Relaxed structures from a DFT study of a single Cu adatom on Cu(100) with Pt in a quarter of its top layer

They can include metastable forms and reference structures, such as a clean host or a free molecule. Learned potentials proposed many of the starting structures, and made any amorphous part.

A clean slab (Cu76Pt4), relaxed in r2SCAN+rVV10 with the first 32 atoms held:
80
Lattice="10.0709 0 0 0 10.0709 0 0 0 22.6" pbc="T T F"
Cu 0 0 2
Cu 2.518 0 2
Cu 5.035 0 2
Cu 7.553 0 2
Cu 0 2.518 2
Cu 2.518 2.518 2
Cu 5.035 2.518 2
Cu 7.553 2.518 2
Cu 0 5.035 2
Cu 2.518 5.035 2
Cu 5.035 5.035 2
Cu 7.553 5.035 2
Cu 0 7.553 2
Cu 2.518 7.553 2
Cu 5.035 7.553 2
Cu 7.553 7.553 2
Cu 1.259 1.259 3.78
Cu 3.776 1.259 3.78
Cu 6.294 1.259 3.78
Cu 8.812 1.259 3.78
Cu 1.259 3.776 3.78
Cu 3.776 3.776 3.78
Cu 6.294 3.776 3.78
Cu 8.812 3.776 3.78
Cu 1.259 6.294 3.78
Cu 3.776 6.294 3.78
Cu 6.294 6.294 3.78
Cu 8.812 6.294 3.78
Cu 1.259 8.812 3.78
Cu 3.776 8.812 3.78
Cu 6.294 8.812 3.78
Cu 8.812 8.812 3.78
Cu 0 0 5.559
Cu 2.518 0 5.563
Cu 5.035 0 5.559
Cu 7.553 0 5.563
Cu 0 2.518 5.563
Cu 2.518 2.518 5.572
Cu 5.035 2.518 5.563
Cu 7.553 2.518 5.572
Cu 0 5.035 5.559
Cu 2.518 5.035 5.563
Cu 5.035 5.035 5.559
Cu 7.553 5.035 5.563
Cu 0 7.553 5.563
Cu 2.518 7.553 5.572
Cu 5.035 7.553 5.563
Cu 7.553 7.553 5.572
Cu 1.269 1.269 7.355
Cu 3.766 1.269 7.355
Cu 6.305 1.269 7.355
Cu 8.802 1.269 7.355
Cu 1.269 3.766 7.355
Cu 3.766 3.766 7.355
Cu 6.305 3.766 7.355
Cu 8.802 3.766 7.355
Cu 1.269 6.305 7.355
Cu 3.766 6.305 7.355
Cu 6.305 6.305 7.355
Cu 8.802 6.305 7.355
Cu 1.269 8.802 7.355
Cu 3.766 8.802 7.355
Cu 6.305 8.802 7.355
Cu 8.802 8.802 7.355
Cu 2.518 2.518 9.119
Cu 7.553 2.518 9.119
Cu 2.518 7.553 9.119
Cu 7.553 7.553 9.119
Pt 0 0 9.177
Cu 2.518 0 9.161
Pt 5.035 0 9.177
Cu 7.553 0 9.161
Cu 0 2.518 9.161
Cu 5.035 2.518 9.161
Pt 0 5.035 9.177
Cu 2.518 5.035 9.161
Pt 5.035 5.035 9.177
Cu 7.553 5.035 9.161
Cu 0 7.553 9.161
Cu 5.035 7.553 9.161

A clean slab (Cu76Pt4), relaxed in PBEsol with the first 32 atoms held:
80
Lattice="10.08 0 0 0 10.08 0 0 0 22.6203" pbc="T T F"
Cu 0 0 2.002
Cu 2.52 0 2.002
Cu 5.04 0 2.002
Cu 7.56 0 2.002
Cu 0 2.52 2.002
Cu 2.52 2.52 2.002
Cu 5.04 2.52 2.002
Cu 7.56 2.52 2.002
Cu 0 5.04 2.002
Cu 2.52 5.04 2.002
Cu 5.04 5.04 2.002
Cu 7.56 5.04 2.002
Cu 0 7.56 2.002
Cu 2.52 7.56 2.002
Cu 5.04 7.56 2.002
Cu 7.56 7.56 2.002
Cu 1.26 1.26 3.784
Cu 3.78 1.26 3.784
Cu 6.3 1.26 3.784
Cu 8.82 1.26 3.784
Cu 1.26 3.78 3.784
Cu 3.78 3.78 3.784
Cu 6.3 3.78 3.784
Cu 8.82 3.78 3.784
Cu 1.26 6.3 3.784
Cu 3.78 6.3 3.784
Cu 6.3 6.3 3.784
Cu 8.82 6.3 3.784
Cu 1.26 8.82 3.784
Cu 3.78 8.82 3.784
Cu 6.3 8.82 3.784
Cu 8.82 8.82 3.784
Cu 0 0 5.562
Cu 2.52 0 5.565
Cu 5.04 0 5.562
Cu 7.56 0 5.565
Cu 0 2.52 5.565
Cu 2.52 2.52 5.574
Cu 5.04 2.52 5.565
Cu 7.56 2.52 5.574
Cu 0 5.04 5.562
Cu 2.52 5.04 5.565
Cu 5.04 5.04 5.562
Cu 7.56 5.04 5.565
Cu 0 7.56 5.565
Cu 2.52 7.56 5.574
Cu 5.04 7.56 5.565
Cu 7.56 7.56 5.574
Cu 1.27 1.27 7.356
Cu 3.77 1.27 7.356
Cu 6.31 1.27 7.356
Cu 8.81 1.27 7.356
Cu 1.27 3.77 7.356
Cu 3.77 3.77 7.356
Cu 6.31 3.77 7.356
Cu 8.81 3.77 7.356
Cu 1.27 6.31 7.356
Cu 3.77 6.31 7.356
Cu 6.31 6.31 7.356
Cu 8.81 6.31 7.356
Cu 1.27 8.81 7.356
Cu 3.77 8.81 7.356
Cu 6.31 8.81 7.356
Cu 8.81 8.81 7.356
Cu 2.52 2.52 9.116
Cu 7.56 2.52 9.116
Cu 2.52 7.56 9.116
Cu 7.56 7.56 9.116
Pt 0 0 9.171
Cu 2.52 0 9.156
Pt 5.04 0 9.171
Cu 7.56 0 9.156
Cu 0 2.52 9.156
Cu 5.04 2.52 9.156
Pt 0 5.04 9.171
Cu 2.52 5.04 9.156
Pt 5.04 5.04 9.171
Cu 7.56 5.04 9.156
Cu 0 7.56 9.156
Cu 5.04 7.56 9.156

A clean slab (Cu76Pt4), relaxed in RPBE with the first 32 atoms held:
80
Lattice="10.3891 0 0 0 10.3891 0 0 0 23.3142" pbc="T T F"
Cu 0 0 2.063
Cu 2.597 0 2.063
Cu 5.194 0 2.063
Cu 7.792 0 2.063
Cu 0 2.597 2.063
Cu 2.597 2.597 2.063
Cu 5.194 2.597 2.063
Cu 7.792 2.597 2.063
Cu 0 5.194 2.063
Cu 2.597 5.194 2.063
Cu 5.194 5.194 2.063
Cu 7.792 5.194 2.063
Cu 0 7.792 2.063
Cu 2.597 7.792 2.063
Cu 5.194 7.792 2.063
Cu 7.792 7.792 2.063
Cu 1.299 1.299 3.9
Cu 3.896 1.299 3.9
Cu 6.493 1.299 3.9
Cu 9.09 1.299 3.9
Cu 1.299 3.896 3.9
Cu 3.896 3.896 3.9
Cu 6.493 3.896 3.9
Cu 9.09 3.896 3.9
Cu 1.299 6.493 3.9
Cu 3.896 6.493 3.9
Cu 6.493 6.493 3.9
Cu 9.09 6.493 3.9
Cu 1.299 9.09 3.9
Cu 3.896 9.09 3.9
Cu 6.493 9.09 3.9
Cu 9.09 9.09 3.9
Cu 0 0 5.729
Cu 2.597 0 5.735
Cu 5.194 0 5.729
Cu 7.792 0 5.735
Cu 0 2.597 5.735
Cu 2.597 2.597 5.748
Cu 5.194 2.597 5.735
Cu 7.792 2.597 5.748
Cu 0 5.194 5.729
Cu 2.597 5.194 5.735
Cu 5.194 5.194 5.729
Cu 7.792 5.194 5.735
Cu 0 7.792 5.735
Cu 2.597 7.792 5.748
Cu 5.194 7.792 5.735
Cu 7.792 7.792 5.748
Cu 1.309 1.309 7.583
Cu 3.886 1.309 7.583
Cu 6.503 1.309 7.583
Cu 9.08 1.309 7.583
Cu 1.309 3.886 7.583
Cu 3.886 3.886 7.583
Cu 6.503 3.886 7.583
Cu 9.08 3.886 7.583
Cu 1.309 6.503 7.583
Cu 3.886 6.503 7.583
Cu 6.503 6.503 7.583
Cu 9.08 6.503 7.583
Cu 1.309 9.08 7.583
Cu 3.886 9.08 7.583
Cu 6.503 9.08 7.583
Cu 9.08 9.08 7.583
Pt 0 0 9.425
Cu 2.597 0 9.436
Pt 5.194 0 9.425
Cu 7.792 0 9.436
Cu 0 2.597 9.436
Cu 2.597 2.597 9.392
Cu 5.194 2.597 9.436
Cu 7.792 2.597 9.392
Pt 0 5.194 9.425
Cu 2.597 5.194 9.436
Pt 5.194 5.194 9.425
Cu 7.792 5.194 9.436
Cu 0 7.792 9.436
Cu 2.597 7.792 9.392
Cu 5.194 7.792 9.436
Cu 7.792 7.792 9.392
